Relaxed structures from a DFT study of CH3I adsorbed on Ir(111)

They can include metastable forms and reference structures, such as a clean host or a free molecule. Learned potentials proposed many of the starting structures, and made any amorphous part.

A slab (CH3IIr96), relaxed in rev-vdW-DF2 with the first 64 atoms held:
101
Lattice="10.9144 0 0 -5.4572 9.4522 0 0 0 30" pbc="T T F"
Ir 1.364 0.788 6
Ir 4.093 0.788 6
Ir 6.822 0.788 6
Ir 9.55 0.788 6
Ir 0 3.151 6
Ir 2.729 3.151 6
Ir 5.457 3.151 6
Ir 8.186 3.151 6
Ir -1.364 5.514 6
Ir 1.364 5.514 6
Ir 4.093 5.514 6
Ir 6.822 5.514 6
Ir -2.729 7.877 6
Ir 0 7.877 6
Ir 2.729 7.877 6
Ir 5.457 7.877 6
Ir 0 0 8.228
Ir 2.729 0 8.228
Ir 5.457 0 8.228
Ir 8.186 0 8.228
Ir -1.364 2.363 8.228
Ir 1.364 2.363 8.228
Ir 4.093 2.363 8.228
Ir 6.822 2.363 8.228
Ir -2.729 4.726 8.228
Ir 0 4.726 8.228
Ir 2.729 4.726 8.228
Ir 5.457 4.726 8.228
Ir -4.093 7.089 8.228
Ir -1.364 7.089 8.228
Ir 1.364 7.089 8.228
Ir 4.093 7.089 8.228
Ir 0 1.575 10.456
Ir 2.729 1.575 10.456
Ir 5.457 1.575 10.456
Ir 8.186 1.575 10.456
Ir -1.364 3.938 10.456
Ir 1.364 3.938 10.456
Ir 4.093 3.938 10.456
Ir 6.822 3.938 10.456
Ir -2.729 6.301 10.456
Ir 0 6.301 10.456
Ir 2.729 6.301 10.456
Ir 5.457 6.301 10.456
Ir -4.093 8.665 10.456
Ir -1.364 8.665 10.456
Ir 1.364 8.665 10.456
Ir 4.093 8.665 10.456
Ir 1.364 0.788 12.684
Ir 4.093 0.788 12.684
Ir 6.822 0.788 12.684
Ir 9.55 0.788 12.684
Ir 0 3.151 12.684
Ir 2.729 3.151 12.684
Ir 5.457 3.151 12.684
Ir 8.186 3.151 12.684
Ir -1.364 5.514 12.684
Ir 1.364 5.514 12.684
Ir 4.093 5.514 12.684
Ir 6.822 5.514 12.684
Ir -2.729 7.877 12.684
Ir 0 7.877 12.684
Ir 2.729 7.877 12.684
Ir 5.457 7.877 12.684
Ir -1.359 2.361 14.901
Ir 1.368 2.361 14.901
Ir 4.099 2.364 14.899
Ir 6.825 2.363 14.901
Ir -2.729 4.725 14.9
Ir 0.004 4.722 14.9
Ir 2.738 4.726 14.9
Ir 5.462 4.732 14.921
Ir -1.362 7.086 14.899
Ir 1.37 7.087 14.901
Ir 4.103 7.082 14.92
Ir 6.815 7.08 14.923
Ir -5.453 9.445 14.899
Ir -2.726 9.446 14.898
Ir 0.003 9.45 14.898
Ir 2.734 9.447 14.902
Ir 0.014 1.57 17.084
Ir 2.74 1.567 17.085
Ir 5.469 1.566 17.082
Ir 8.198 1.567 17.084
Ir -1.351 3.931 17.086
Ir 1.374 3.929 17.085
Ir 4.089 3.91 17.079
Ir 6.852 3.909 17.08
Ir -2.692 6.293 17.078
Ir 0.013 6.294 17.082
Ir 2.713 6.292 17.083
Ir -4.073 8.678 17.078
Ir -1.351 8.658 17.083
Ir 1.373 8.659 17.083
Ir 4.096 8.683 17.08
Ir 5.476 6.297 17.162
I 5.21 6.163 19.8
H -3.034 6.233 20.141
H -3.703 7.916 20.236
C -3.802 6.88 20.576
H -3.864 6.793 21.665

A slab (CH3IIr96), relaxed in rev-vdW-DF2 with the first 64 atoms held:
101
Lattice="10.9144 0 0 -5.4572 9.4522 0 0 0 30" pbc="T T F"
Ir 1.364 0.788 6
Ir 4.093 0.788 6
Ir 6.822 0.788 6
Ir 9.55 0.788 6
Ir 0 3.151 6
Ir 2.729 3.151 6
Ir 5.457 3.151 6
Ir 8.186 3.151 6
Ir -1.364 5.514 6
Ir 1.364 5.514 6
Ir 4.093 5.514 6
Ir 6.822 5.514 6
Ir -2.729 7.877 6
Ir 0 7.877 6
Ir 2.729 7.877 6
Ir 5.457 7.877 6
Ir 0 0 8.228
Ir 2.729 0 8.228
Ir 5.457 0 8.228
Ir 8.186 0 8.228
Ir -1.364 2.363 8.228
Ir 1.364 2.363 8.228
Ir 4.093 2.363 8.228
Ir 6.822 2.363 8.228
Ir -2.729 4.726 8.228
Ir 0 4.726 8.228
Ir 2.729 4.726 8.228
Ir 5.457 4.726 8.228
Ir -4.093 7.089 8.228
Ir -1.364 7.089 8.228
Ir 1.364 7.089 8.228
Ir 4.093 7.089 8.228
Ir 0 1.575 10.456
Ir 2.729 1.575 10.456
Ir 5.457 1.575 10.456
Ir 8.186 1.575 10.456
Ir -1.364 3.938 10.456
Ir 1.364 3.938 10.456
Ir 4.093 3.938 10.456
Ir 6.822 3.938 10.456
Ir -2.729 6.301 10.456
Ir 0 6.301 10.456
Ir 2.729 6.301 10.456
Ir 5.457 6.301 10.456
Ir -4.093 8.665 10.456
Ir -1.364 8.665 10.456
Ir 1.364 8.665 10.456
Ir 4.093 8.665 10.456
Ir 1.364 0.788 12.684
Ir 4.093 0.788 12.684
Ir 6.822 0.788 12.684
Ir 9.55 0.788 12.684
Ir 0 3.151 12.684
Ir 2.729 3.151 12.684
Ir 5.457 3.151 12.684
Ir 8.186 3.151 12.684
Ir -1.364 5.514 12.684
Ir 1.364 5.514 12.684
Ir 4.093 5.514 12.684
Ir 6.822 5.514 12.684
Ir -2.729 7.877 12.684
Ir 0 7.877 12.684
Ir 2.729 7.877 12.684
Ir 5.457 7.877 12.684
Ir 0.008 0 14.899
Ir 2.733 0.01 14.923
Ir 5.458 0.001 14.9
Ir -1.358 2.361 14.902
Ir 1.375 2.357 14.92
Ir 4.09 2.356 14.921
Ir 6.823 2.361 14.901
Ir -2.725 4.725 14.898
Ir 0.005 4.722 14.902
Ir 2.733 4.719 14.9
Ir 5.46 4.72 14.899
Ir -4.086 7.09 14.898
Ir -1.361 7.089 14.899
Ir 1.37 7.088 14.9
Ir 4.096 7.087 14.901
Ir 2.733 9.449 14.901
Ir -0.014 1.563 17.081
Ir 5.498 1.564 17.08
Ir 8.199 1.569 17.084
Ir -1.356 3.934 17.083
Ir 6.835 3.933 17.082
Ir 1.365 3.957 17.083
Ir 4.116 3.956 17.079
Ir -2.716 6.294 17.083
Ir 0.013 6.295 17.083
Ir 2.742 6.298 17.085
Ir 5.471 6.296 17.085
Ir -4.095 8.641 17.078
Ir -1.338 8.637 17.079
Ir 1.377 8.657 17.087
Ir 4.104 8.655 17.084
Ir 2.741 1.561 17.162
I 2.732 1.862 19.799
H -3.322 8.72 20.222
H -1.522 8.93 20.153
C -2.463 9.298 20.575
H -2.431 9.392 21.665

A slab (CH3IIr96), relaxed in rev-vdW-DF2 with the first 64 atoms held:
101
Lattice="10.9144 0 0 -5.4572 9.4522 0 0 0 30" pbc="T T F"
Ir 1.364 0.788 6
Ir 4.093 0.788 6
Ir 6.822 0.788 6
Ir 9.55 0.788 6
Ir 0 3.151 6
Ir 2.729 3.151 6
Ir 5.457 3.151 6
Ir 8.186 3.151 6
Ir -1.364 5.514 6
Ir 1.364 5.514 6
Ir 4.093 5.514 6
Ir 6.822 5.514 6
Ir -2.729 7.877 6
Ir 0 7.877 6
Ir 2.729 7.877 6
Ir 5.457 7.877 6
Ir 0 0 8.228
Ir 2.729 0 8.228
Ir 5.457 0 8.228
Ir 8.186 0 8.228
Ir -1.364 2.363 8.228
Ir 1.364 2.363 8.228
Ir 4.093 2.363 8.228
Ir 6.822 2.363 8.228
Ir -2.729 4.726 8.228
Ir 0 4.726 8.228
Ir 2.729 4.726 8.228
Ir 5.457 4.726 8.228
Ir -4.093 7.089 8.228
Ir -1.364 7.089 8.228
Ir 1.364 7.089 8.228
Ir 4.093 7.089 8.228
Ir 0 1.575 10.456
Ir 2.729 1.575 10.456
Ir 5.457 1.575 10.456
Ir 8.186 1.575 10.456
Ir -1.364 3.938 10.456
Ir 1.364 3.938 10.456
Ir 4.093 3.938 10.456
Ir 6.822 3.938 10.456
Ir -2.729 6.301 10.456
Ir 0 6.301 10.456
Ir 2.729 6.301 10.456
Ir 5.457 6.301 10.456
Ir -4.093 8.665 10.456
Ir -1.364 8.665 10.456
Ir 1.364 8.665 10.456
Ir 4.093 8.665 10.456
Ir 1.364 0.788 12.684
Ir 4.093 0.788 12.684
Ir 6.822 0.788 12.684
Ir 9.55 0.788 12.684
Ir 0 3.151 12.684
Ir 2.729 3.151 12.684
Ir 5.457 3.151 12.684
Ir 8.186 3.151 12.684
Ir -1.364 5.514 12.684
Ir 1.364 5.514 12.684
Ir 4.093 5.514 12.684
Ir 6.822 5.514 12.684
Ir -2.729 7.877 12.684
Ir 0 7.877 12.684
Ir 2.729 7.877 12.684
Ir 5.457 7.877 12.684
Ir 0.008 0.002 14.894
Ir -1.355 2.362 14.896
Ir 1.371 2.38 14.927
Ir 4.098 2.363 14.901
Ir 6.826 2.36 14.899
Ir -2.724 4.726 14.894
Ir -0.001 4.721 14.908
Ir 2.724 4.72 14.909
Ir 5.461 4.723 14.901
Ir -4.084 7.088 14.897
Ir -1.344 7.077 14.931
Ir 1.363 7.079 14.913
Ir 4.096 7.085 14.893
Ir 0.007 9.449 14.899
Ir 2.732 9.45 14.899
Ir -2.721 9.45 14.903
Ir 0.007 1.549 17.078
Ir 2.752 1.555 17.087
Ir 5.471 1.568 17.086
Ir 8.196 1.564 17.084
Ir -1.404 3.904 17.087
Ir 1.395 3.902 17.138
Ir 4.124 3.929 17.085
Ir 6.83 3.93 17.082
Ir -2.741 6.298 17.081
Ir -0.005 6.322 17.138
Ir 2.784 6.318 17.061
Ir 5.473 6.296 17.08
Ir -4.084 8.66 17.083
Ir -1.355 8.673 17.086
Ir 1.384 8.674 17.082
Ir 4.109 8.66 17.081
I 0.421 4.981 19.445
H 2.984 5.731 19.988
H 1.853 7.095 20.403
C 2.067 6.027 20.508
H 2.023 5.675 21.543

A slab (CH3IIr96), relaxed in rev-vdW-DF2 with the first 64 atoms held:
101
Lattice="10.9144 0 0 -5.4572 9.4522 0 0 0 30" pbc="T T F"
Ir 1.364 0.788 6
Ir 4.093 0.788 6
Ir 6.822 0.788 6
Ir 9.55 0.788 6
Ir 0 3.151 6
Ir 2.729 3.151 6
Ir 5.457 3.151 6
Ir 8.186 3.151 6
Ir -1.364 5.514 6
Ir 1.364 5.514 6
Ir 4.093 5.514 6
Ir 6.822 5.514 6
Ir -2.729 7.877 6
Ir 0 7.877 6
Ir 2.729 7.877 6
Ir 5.457 7.877 6
Ir 0 0 8.228
Ir 2.729 0 8.228
Ir 5.457 0 8.228
Ir 8.186 0 8.228
Ir -1.364 2.363 8.228
Ir 1.364 2.363 8.228
Ir 4.093 2.363 8.228
Ir 6.822 2.363 8.228
Ir -2.729 4.726 8.228
Ir 0 4.726 8.228
Ir 2.729 4.726 8.228
Ir 5.457 4.726 8.228
Ir -4.093 7.089 8.228
Ir -1.364 7.089 8.228
Ir 1.364 7.089 8.228
Ir 4.093 7.089 8.228
Ir 0 1.575 10.456
Ir 2.729 1.575 10.456
Ir 5.457 1.575 10.456
Ir 8.186 1.575 10.456
Ir -1.364 3.938 10.456
Ir 1.364 3.938 10.456
Ir 4.093 3.938 10.456
Ir 6.822 3.938 10.456
Ir -2.729 6.301 10.456
Ir 0 6.301 10.456
Ir 2.729 6.301 10.456
Ir 5.457 6.301 10.456
Ir -4.093 8.665 10.456
Ir -1.364 8.665 10.456
Ir 1.364 8.665 10.456
Ir 4.093 8.665 10.456
Ir 1.364 0.788 12.684
Ir 4.093 0.788 12.684
Ir 6.822 0.788 12.684
Ir 9.55 0.788 12.684
Ir 0 3.151 12.684
Ir 2.729 3.151 12.684
Ir 5.457 3.151 12.684
Ir 8.186 3.151 12.684
Ir -1.364 5.514 12.684
Ir 1.364 5.514 12.684
Ir 4.093 5.514 12.684
Ir 6.822 5.514 12.684
Ir -2.729 7.877 12.684
Ir 0 7.877 12.684
Ir 2.729 7.877 12.684
Ir 5.457 7.877 12.684
Ir 2.732 0 14.899
Ir 5.462 0 14.9
Ir 8.192 0 14.899
Ir -1.353 2.363 14.912
Ir 1.364 2.364 14.909
Ir 4.094 2.36 14.903
Ir 6.828 2.36 14.901
Ir -2.706 4.712 14.936
Ir 0.005 4.722 14.907
Ir 2.715 4.71 14.932
Ir 5.462 4.723 14.902
Ir -4.09 7.083 14.897
Ir -1.361 7.087 14.893
Ir 1.37 7.085 14.895
Ir 4.097 7.083 14.895
Ir -5.451 9.45 14.888
Ir 0.012 1.518 17.081
Ir 2.757 1.552 17.085
Ir 5.47 1.569 17.088
Ir 8.182 1.554 17.081
Ir 4.122 3.931 17.088
Ir 6.817 3.93 17.088
Ir -1.391 3.952 17.137
Ir 1.413 3.95 17.136
Ir -2.73 6.317 17.083
Ir 0.01 6.347 17.064
Ir 2.752 6.311 17.08
Ir 5.466 6.299 17.083
Ir -4.081 8.656 17.08
Ir -1.354 8.661 17.082
Ir 1.38 8.661 17.084
Ir 4.105 8.656 17.081
I 0.014 3.61 19.435
H -0.824 6.122 20.108
H 0.986 6.023 20.271
C 0.024 5.561 20.511
H -0.085 5.309 21.571

A slab (CH3IIr96), relaxed in rev-vdW-DF2 with the first 64 atoms held:
101
Lattice="10.9144 0 0 -5.4572 9.4522 0 0 0 30" pbc="T T F"
Ir 1.364 0.788 6
Ir 4.093 0.788 6
Ir 6.822 0.788 6
Ir 9.55 0.788 6
Ir 0 3.151 6
Ir 2.729 3.151 6
Ir 5.457 3.151 6
Ir 8.186 3.151 6
Ir -1.364 5.514 6
Ir 1.364 5.514 6
Ir 4.093 5.514 6
Ir 6.822 5.514 6
Ir -2.729 7.877 6
Ir 0 7.877 6
Ir 2.729 7.877 6
Ir 5.457 7.877 6
Ir 0 0 8.228
Ir 2.729 0 8.228
Ir 5.457 0 8.228
Ir 8.186 0 8.228
Ir -1.364 2.363 8.228
Ir 1.364 2.363 8.228
Ir 4.093 2.363 8.228
Ir 6.822 2.363 8.228
Ir -2.729 4.726 8.228
Ir 0 4.726 8.228
Ir 2.729 4.726 8.228
Ir 5.457 4.726 8.228
Ir -4.093 7.089 8.228
Ir -1.364 7.089 8.228
Ir 1.364 7.089 8.228
Ir 4.093 7.089 8.228
Ir 0 1.575 10.456
Ir 2.729 1.575 10.456
Ir 5.457 1.575 10.456
Ir 8.186 1.575 10.456
Ir -1.364 3.938 10.456
Ir 1.364 3.938 10.456
Ir 4.093 3.938 10.456
Ir 6.822 3.938 10.456
Ir -2.729 6.301 10.456
Ir 0 6.301 10.456
Ir 2.729 6.301 10.456
Ir 5.457 6.301 10.456
Ir -4.093 8.665 10.456
Ir -1.364 8.665 10.456
Ir 1.364 8.665 10.456
Ir 4.093 8.665 10.456
Ir 1.364 0.788 12.684
Ir 4.093 0.788 12.684
Ir 6.822 0.788 12.684
Ir 9.55 0.788 12.684
Ir 0 3.151 12.684
Ir 2.729 3.151 12.684
Ir 5.457 3.151 12.684
Ir 8.186 3.151 12.684
Ir -1.364 5.514 12.684
Ir 1.364 5.514 12.684
Ir 4.093 5.514 12.684
Ir 6.822 5.514 12.684
Ir -2.729 7.877 12.684
Ir 0 7.877 12.684
Ir 2.729 7.877 12.684
Ir 5.457 7.877 12.684
Ir 0.005 0.019 14.934
Ir 8.192 0.001 14.903
Ir -1.353 2.363 14.909
Ir 1.368 2.361 14.908
Ir 4.098 2.362 14.895
Ir 6.827 2.361 14.899
Ir -2.726 4.724 14.891
Ir 0.005 4.716 14.909
Ir 2.715 4.712 14.934
Ir 5.459 4.726 14.897
Ir -4.092 7.088 14.897
Ir -1.359 7.086 14.899
Ir 1.367 7.083 14.903
Ir 4.096 7.087 14.898
Ir -2.725 9.449 14.895
Ir 0.007 9.448 14.899
Ir 0.013 1.528 17.133
Ir 2.789 1.54 17.064
Ir 5.476 1.57 17.083
Ir 8.177 1.561 17.084
Ir 4.131 3.933 17.083
Ir 6.833 3.931 17.079
Ir -1.398 3.958 17.082
Ir 1.411 3.951 17.133
Ir -2.717 6.295 17.079
Ir 0.008 6.316 17.084
Ir 2.746 6.307 17.087
Ir 5.469 6.295 17.081
Ir -4.069 8.634 17.083
Ir 4.097 8.646 17.087
Ir -1.35 8.652 17.083
Ir 1.381 8.655 17.086
I 0.423 2.91 19.438
H 2.11 0.899 20.199
H 3.016 2.478 20.182
C 2.119 1.947 20.514
H 1.903 2.082 21.578
